Relaxed crystal structures

Li2CrSi4O10 (P-1), relaxed in r2SCAN+U+rVV10:
{"group": "P-1", "cell": {"a": 6.674, "b": 7.466, "c": 9.658, "alpha": 103.31, "beta": 103.59, "gamma": 115.92}, "sites": [["Li", "2i", 0.168, 0.238, 0.4391], ["Li", "2i", 0.2275, 0.703, 0.9456], ["Cr", "2i", 0.3001, 0.2396, 0.0708], ["Si", "2i", 0.119, 0.8231, 0.2216], ["Si", "2i", 0.293, 0.5517, 0.3323], ["Si", "2i", 0.2884, 0.1379, 0.7258], ["Si", "2i", 0.3623, 0.7819, 0.6585], ["O", "2i", 0.0285, 0.8068, 0.049], ["O", "2i", 0.0381, 0.1385, 0.6818], ["O", "2i", 0.114, 0.6005, 0.221], ["O", "2i", 0.2316, 0.3113, 0.2631], ["O", "2i", 0.1829, 0.8791, 0.6368], ["O", "2i", 0.2627, 0.5801, 0.4981], ["O", "2i", 0.3898, 0.0197, 0.3295], ["O", "2i", 0.4433, 0.231, 0.9042], ["O", "2i", 0.3848, 0.7187, 0.8043], ["O", "2i", 0.4252, 0.2703, 0.6297]]}

LiCrO2 (R-3m), relaxed in r2SCAN+U+rVV10:
{"group": "R-3m", "cell": {"a": 2.891, "c": 14.31}, "sites": [["Li", "3a", 0, 0, 0], ["Cr", "3b", 0, 0, 0.5], ["O", "6c", 0, 0, 0.2428]]}

CrO3 (Ama2), relaxed in r2SCAN+U+rVV10:
{"group": "Ama2", "cell": {"a": 5.684, "b": 8.253, "c": 4.684}, "sites": [["Cr", "4b", 0.25, 0.1034, 0.5], ["O", "4a", 0, 0, 0.3844], ["O", "4b", 0.25, 0.2779, 0.3685], ["O", "4b", 0.25, 0.1193, 0.832]]}

Cr2SiO4 (Fddd), relaxed in r2SCAN+U+rVV10:
{"group": "Fddd", "origin": 2, "cell": {"a": 5.677, "b": 11.165, "c": 9.557}, "sites": [["Si", "8a", 0.125, 0.125, 0.125], ["Cr", "16g", 0.125, 0.125, 0.4815], ["O", "32h", -0.0429, 0.049, 0.2311]]}

Mn2SiO4 (Fddd), relaxed in r2SCAN+U+rVV10:
{"group": "Fddd", "origin": 2, "cell": {"a": 5.864, "b": 11.28, "c": 9.445}, "sites": [["Si", "8a", 0.125, 0.125, 0.125], ["Mn", "16g", 0.125, 0.125, 0.4379], ["O", "32h", -0.0325, 0.0484, 0.2344]]}

Cr3Si4O12 (P-1), relaxed in r2SCAN+U+rVV10:
{"group": "P-1", "cell": {"a": 5.253, "b": 5.263, "c": 9.387, "alpha": 86.56, "beta": 98.74, "gamma": 120.02}, "sites": [["Cr", "1a", 0, 0, 0], ["Cr", "2i", 0.6569, 0.3435, 0], ["Si", "2i", 0.0711, 0.6549, 0.2988], ["Si", "2i", 0.7313, -0.0057, 0.2981], ["O", "2i", 0.3673, 0.3417, 0.1025], ["O", "2i", 0.0317, 0.6376, 0.1214], ["O", "2i", 0.6702, 0.0008, 0.1208], ["O", "2i", 0.8997, 0.327, 0.3594], ["O", "2i", 0.935, 0.8468, 0.3452], ["O", "2i", 0.4196, 0.8082, 0.3596]]}

SiO2 (C2/m), relaxed in r2SCAN+U+rVV10:
{"group": "C2/m", "cell": {"a": 5.233, "b": 9.042, "c": 7.151, "beta": 102.71}, "sites": [["Si", "8j", 0.0688, 0.1663, 0.231], ["O", "4g", 0, 0.1649, 0], ["O", "4i", 0.1331, 0, 0.3092], ["O", "8j", 0.18, 0.2289, 0.6946]]}

SiO2 (R-3m), relaxed in r2SCAN+U+rVV10:
{"group": "R-3m", "cell": {"a": 5.261, "c": 21.692}, "sites": [["Si", "6c", 0, 0, 0.4075], ["Si", "6c", 0, 0, 0.2589], ["O", "6c", 0, 0, 0.3332], ["O", "18h", 0.4999, 0.5001, 0.099]]}

CrSi4O11 (Pmc21), relaxed in r2SCAN+U+rVV10:
{"group": "Pmc2_1", "cell": {"a": 10.492, "b": 9.093, "c": 5.271}, "sites": [["Cr", "2b", 0.5, 0.1093, 0.9344], ["Si", "4c", 0.1533, 0.0837, 0.5087], ["Si", "4c", 0.1538, 0.4169, 0.5145], ["O", "2a", 0, 0.0835, 0.5092], ["O", "2a", 0, 0.4156, 0.5144], ["O", "4c", 0.2041, 0.0038, 0.255], ["O", "4c", 0.2045, 0.4999, 0.2643], ["O", "4c", 0.2056, 0.2499, 0.515], ["O", "2b", 0.5, 0.0501, 0.6166], ["O", "4c", 0.38, 0.2053, -0.0095]]}

CrSi4O11 (P21), relaxed in r2SCAN+U+rVV10:
{"group": "P2_1", "cell": {"a": 10.981, "b": 5.252, "c": 9.124, "beta": 98.78}, "sites": [["Cr", "2a", 0.5249, 0.9344, 0.1086], ["Si", "2a", 0.1481, 0.57, 0.1111], ["Si", "2a", 0.8513, 0.5698, 0.0564], ["Si", "2a", 0.1488, 0.5696, 0.4439], ["Si", "2a", 0.8517, 0.5695, 0.3897], ["O", "2a", -0.0002, 0.5706, 0.0834], ["O", "2a", 0.0002, 0.5695, 0.4164], ["O", "2a", 0.1976, 0.317, 0.0396], ["O", "2a", 0.802, 0.3168, 0.9664], ["O", "2a", 0.1981, 0.3167, 0.5336], ["O", "2a", 0.802, 0.3178, 0.4619], ["O", "2a", 0.1979, 0.5742, 0.2863], ["O", "2a", 0.8022, 0.5742, 0.214], ["O", "2a", 0.5547, 0.6563, 0.0116], ["O", "2a", 0.6503, 1.0505, 0.182], ["O", "2a", 0.4468, 0.8667, 0.2326]]}

LiCr5Si8O24 (P-1), relaxed in r2SCAN+U+rVV10:
{"group": "P-1", "cell": {"a": 5.218, "b": 9.048, "c": 9.331, "alpha": 90.85, "beta": 99.7, "gamma": 90.09}, "sites": [["Li", "1e", 0.5, 0.5, 0], ["Cr", "1a", 0, 0, 0], ["Cr", "2i", 0.4832, 0.1763, -0.0009], ["Cr", "2i", -0.015, 0.6678, 0.0012], ["Si", "2i", 0.7522, 0.336, 0.2944], ["Si", "2i", 0.2583, 0.8362, 0.2983], ["Si", "2i", 0.7583, 1.0041, 0.2981], ["Si", "2i", 0.2474, 0.5022, 0.2947], ["O", "2i", 0.1945, 0.1653, 0.1026], ["O", "2i", 0.7074, 0.6769, 0.1064], ["O", "2i", 0.709, 0.3264, 0.1168], ["O", "2i", 0.2039, 0.8368, 0.1168], ["O", "2i", 0.7046, 0.0016, 0.1168], ["O", "2i", 0.1835, 0.5019, 0.117], ["O", "2i", 0.7374, 0.1703, 0.3557], ["O", "2i", 0.2407, 0.6707, 0.3528], ["O", "2i", 0.5301, 0.4338, 0.3492], ["O", "2i", 0.0437, 0.9398, 0.3531], ["O", "2i", 0.0328, 0.4059, 0.3575], ["O", "2i", 0.5425, 0.9038, 0.3539]]}

Li2CrSi4O10 (P-1), relaxed in r2SCAN+U+rVV10:
{"group": "P-1", "cell": {"a": 5.274, "b": 5.285, "c": 9.283, "alpha": 86.37, "beta": 102.04, "gamma": 121.98}, "sites": [["Cr", "1a", 0, 0, 0], ["Li", "2i", 0.7062, 0.2935, 0.0007], ["Si", "2i", 0.0907, 0.6758, 0.2922], ["Si", "2i", 0.7668, -0.0014, 0.2927], ["O", "2i", 0.0097, 0.67, 0.1129], ["O", "2i", 0.7038, 0.9719, 0.1133], ["O", "2i", 0.8999, 0.3403, 0.3459], ["O", "2i", 1.0035, 0.8909, 0.3588], ["O", "2i", 0.4492, 0.7934, 0.3484]]}

CrSi4O11 (P1), relaxed in r2SCAN+U+rVV10:
{"group": "P1", "cell": {"a": 5.254, "b": 5.243, "c": 19.385, "alpha": 93.56, "beta": 86.83, "gamma": 120.04}, "sites": [["Cr", "1a", 0.9774, 0.0873, 0.0489], ["Cr", "1a", 0.4158, 0.919, 0.9526], ["Si", "1a", 0.2471, 0.6317, 0.2358], ["Si", "1a", 0.5772, 0.2965, 0.2361], ["Si", "1a", 0.2263, 0.6605, 0.4024], ["Si", "1a", 0.5568, 0.3251, 0.4026], ["Si", "1a", 0.219, 0.3873, 0.7637], ["Si", "1a", 0.884, 0.7225, 0.7634], ["Si", "1a", 0.239, 0.3593, 0.597], ["Si", "1a", 0.9047, 0.6948, 0.5969], ["O", "1a", 0.658, -0.1266, 0.0029], ["O", "1a", 0.2842, 1.125, 0.9995], ["O", "1a", 0.9471, 0.9334, 0.1176], ["O", "1a", 0.5762, 0.0844, 0.8857], ["O", "1a", 0.0243, 0.4027, 0.0667], ["O", "1a", 0.1596, 0.6055, 0.9316], ["O", "1a", 0.243, 0.6501, 0.3191], ["O", "1a", 0.561, 0.3064, 0.3193], ["O", "1a", 0.4211, 0.9594, 0.2068], ["O", "1a", 0.915, 0.463, 0.2099], ["O", "1a", 0.4114, 0.4548, 0.2074], ["O", "1a", 0.4222, 0.9976, 0.4308], ["O", "1a", 0.8886, 0.5327, 0.4285], ["O", "1a", 0.3529, 0.4623, 0.4299], ["O", "1a", 0.2305, 0.3688, 0.6803], ["O", "1a", 0.8914, 0.7126, 0.6802], ["O", "1a", 0.0547, 0.0596, 0.7926], ["O", "1a", 0.5483, 0.5654, 0.7921], ["O", "1a", 0.0434, 0.5546, 0.7895], ["O", "1a", 0.0414, 0.0224, 0.5686], ["O", "1a", 0.5752, 0.4873, 0.5695], ["O", "1a", 0.1103, 0.558, 0.571]]}

LiCrSi2O6 (C2/c), relaxed in r2SCAN+U+rVV10:
{"group": "C2/c", "cell": {"a": 9.543, "b": 8.572, "c": 5.267, "beta": 110.14}, "sites": [["Li", "4e", 0, 0.2592, 0.25], ["Cr", "4e", 0, 0.9093, 0.25], ["Si", "8f", 0.2995, 0.092, 0.2631], ["O", "8f", 0.1161, 0.0862, 0.1477], ["O", "8f", 0.369, 0.2626, 0.3324], ["O", "8f", 0.3586, 1.0043, 0.0463]]}

Cr3Si4O12 (C2), relaxed in r2SCAN+U+rVV10:
{"group": "C2", "cell": {"a": 9.544, "b": 8.696, "c": 5.268, "beta": 110.2}, "sites": [["Cr", "2a", 0, 0.26, 0], ["Cr", "2a", 0, 0.8897, 0], ["Cr", "2b", 0, 0.0736, 0.5], ["Si", "4c", 0.3024, 0.0802, 0.0139], ["Si", "4c", 0.2978, 0.9004, 0.5059], ["O", "4c", 0.1172, 0.069, 0.8967], ["O", "4c", 0.1168, 0.9118, 0.3938], ["O", "4c", 0.3541, 0.2535, 0.0438], ["O", "4c", 0.3766, 0.7335, 0.5948], ["O", "4c", 0.3602, -0.0126, 0.7993], ["O", "4c", 0.361, 0.9812, 0.2911]]}

Cr3Si4O12 (P1), relaxed in r2SCAN+U+rVV10:
{"group": "P1", "cell": {"a": 5.249, "b": 5.254, "c": 9.353, "alpha": 85.64, "beta": 96.06, "gamma": 119.63}, "sites": [["Cr", "1a", 0, 0, 0], ["Cr", "1a", 0.6538, 0.3464, -0.0001], ["Cr", "1a", 0.3426, 0.6572, -0.0001], ["Si", "1a", 0.0799, 0.6764, 0.2977], ["Si", "1a", 0.736, 0.0012, 0.2962], ["Si", "1a", 0.9349, 0.3275, 0.7034], ["Si", "1a", 0.2593, 0.9844, 0.7023], ["O", "1a", 0.3314, 0.3257, 0.103], ["O", "1a", 0.0666, 0.704, 0.1219], ["O", "1a", 0.6892, 0.9916, 0.1176], ["O", "1a", 0.6521, 0.6909, 0.8969], ["O", "1a", 0.2692, 0.9595, 0.878], ["O", "1a", 0.9833, 0.3359, 0.882], ["O", "1a", 0.9025, 0.3355, 0.346], ["O", "1a", 0.9271, 0.8468, 0.3533], ["O", "1a", 0.4189, 0.8236, 0.3602], ["O", "1a", 0.0977, 0.6589, 0.6397], ["O", "1a", 0.0789, 0.1509, 0.6457], ["O", "1a", 0.5898, 0.1699, 0.6538]]}

Cr3Si4O12 (P21), relaxed in r2SCAN+U+rVV10:
{"group": "P2_1", "cell": {"a": 9.549, "b": 8.695, "c": 5.259, "beta": 110.2}, "sites": [["Cr", "2a", 0.2506, 0.02, 0.9778], ["Cr", "2a", 0.2506, 0.6493, 0.9908], ["Cr", "2a", 0.2506, 0.8338, 0.4885], ["Si", "2a", 0.0529, 0.3374, 0.0201], ["Si", "2a", 0.0459, 0.1585, 0.5103], ["Si", "2a", 0.5522, 0.8428, 1.009], ["Si", "2a", 0.5498, 0.663, 0.5025], ["O", "2a", 0.8687, 0.3243, 0.9028], ["O", "2a", 0.8657, 0.1718, 0.4042], ["O", "2a", 0.1037, 0.51, 0.023], ["O", "2a", 0.1239, 0.9902, 0.5798], ["O", "2a", 0.1108, 0.253, 0.3118], ["O", "2a", 0.1121, 0.2289, 0.8213], ["O", "2a", 0.3664, 0.8323, 0.8917], ["O", "2a", 0.3684, 0.6722, 0.3845], ["O", "2a", 0.6051, 1.0153, 0.0637], ["O", "2a", 0.6302, 0.4986, 0.6086], ["O", "2a", 0.6108, 0.7318, 0.2733], ["O", "2a", 0.6074, 0.766, 0.7779]]}

LiCr5Si8O24 (C2), relaxed in r2SCAN+U+rVV10:
{"group": "C2", "cell": {"a": 9.661, "b": 8.531, "c": 10.528, "beta": 111.25}, "sites": [["Li", "2b", 0, 0.2529, 0.5], ["Cr", "2a", 0, 0.2593, 0], ["Cr", "2a", 0, 0.8915, 0], ["Cr", "2b", 0, 0.8909, 0.5], ["Cr", "4c", -0.0019, 0.0733, 0.2522], ["Si", "4c", 0.3024, 0.0817, 0.0186], ["Si", "4c", 0.2978, 0.0786, 0.5085], ["Si", "4c", 0.2946, 0.8913, 0.2601], ["Si", "4c", 0.2942, 0.9016, 0.7565], ["O", "4c", 0.1139, 0.0719, 0.4482], ["O", "4c", 0.1154, 0.0837, 0.9592], ["O", "4c", 0.1143, 0.9114, 0.1975], ["O", "4c", 0.1152, 0.9031, 0.7018], ["O", "4c", 0.3571, 0.2549, 0.0211], ["O", "4c", 0.351, 0.2538, 0.5119], ["O", "4c", 0.3616, 0.7183, 0.2823], ["O", "4c", 0.3856, 0.7365, 0.8016], ["O", "4c", 0.3561, 0.9688, 0.4113], ["O", "4c", 0.3546, 0.9648, 0.9186], ["O", "4c", 0.3591, 0.9901, 0.1607], ["O", "4c", 0.3565, 0.9978, 0.6586]]}

LiCr5Si8O24 (P-1), relaxed in r2SCAN+U+rVV10:
{"group": "P-1", "cell": {"a": 5.222, "b": 9.041, "c": 18.489, "alpha": 94.92, "beta": 92.77, "gamma": 90.04}, "sites": [["Li", "2i", 0.3933, 0.5365, 0.2501], ["Cr", "2i", 0.8931, 0.0366, 0.25], ["Cr", "2i", 0.3766, 0.2127, 0.2495], ["Cr", "2i", 0.4099, 0.8603, 0.2505], ["Cr", "2i", 0.8779, 0.7044, 0.2505], ["Cr", "2i", 0.9088, 0.3687, 0.2495], ["Si", "2i", 0.583, 0.3933, 0.3972], ["Si", "2i", 0.2047, 0.6792, 0.1028], ["Si", "2i", 0.0861, 0.8937, 0.399], ["Si", "2i", 0.6993, 0.1788, 0.1009], ["Si", "2i", 0.5869, 0.0624, 0.399], ["Si", "2i", 0.1993, 0.011, 0.101], ["Si", "2i", 0.0788, 0.5602, 0.3974], ["Si", "2i", 0.7096, 0.5131, 0.1027], ["O", "2i", 0.0659, 0.2091, 0.3013], ["O", "2i", 0.7204, 0.864, 0.1987], ["O", "2i", 0.578, 0.721, 0.3032], ["O", "2i", 0.2087, 0.3521, 0.1969], ["O", "2i", 0.5774, 0.3708, 0.3083], ["O", "2i", 0.2095, 0.7018, 0.1916], ["O", "2i", 0.0711, 0.8814, 0.3084], ["O", "2i", 0.7147, 0.1914, 0.1916], ["O", "2i", 0.5729, 0.0468, 0.3084], ["O", "2i", 0.2136, 0.0264, 0.1916], ["O", "2i", 0.0523, 0.5473, 0.3085], ["O", "2i", 0.735, 0.5261, 0.1915], ["O", "2i", 0.5556, 0.2326, 0.4284], ["O", "2i", 0.2325, 0.8405, 0.0722], ["O", "2i", 0.059, 0.7327, 0.4271], ["O", "2i", 0.7286, 0.3403, 0.0735], ["O", "2i", 0.3503, 0.4962, 0.4243], ["O", "2i", 0.4388, 0.5776, 0.0755], ["O", "2i", 0.8595, 0.0008, 0.4267], ["O", "2i", 0.9259, 0.0713, 0.0735], ["O", "2i", 0.8512, 0.467, 0.428], ["O", "2i", 0.9379, 0.6047, 0.0714], ["O", "2i", 0.3586, 0.9655, 0.4262], ["O", "2i", 0.4272, 0.1072, 0.0732]]}
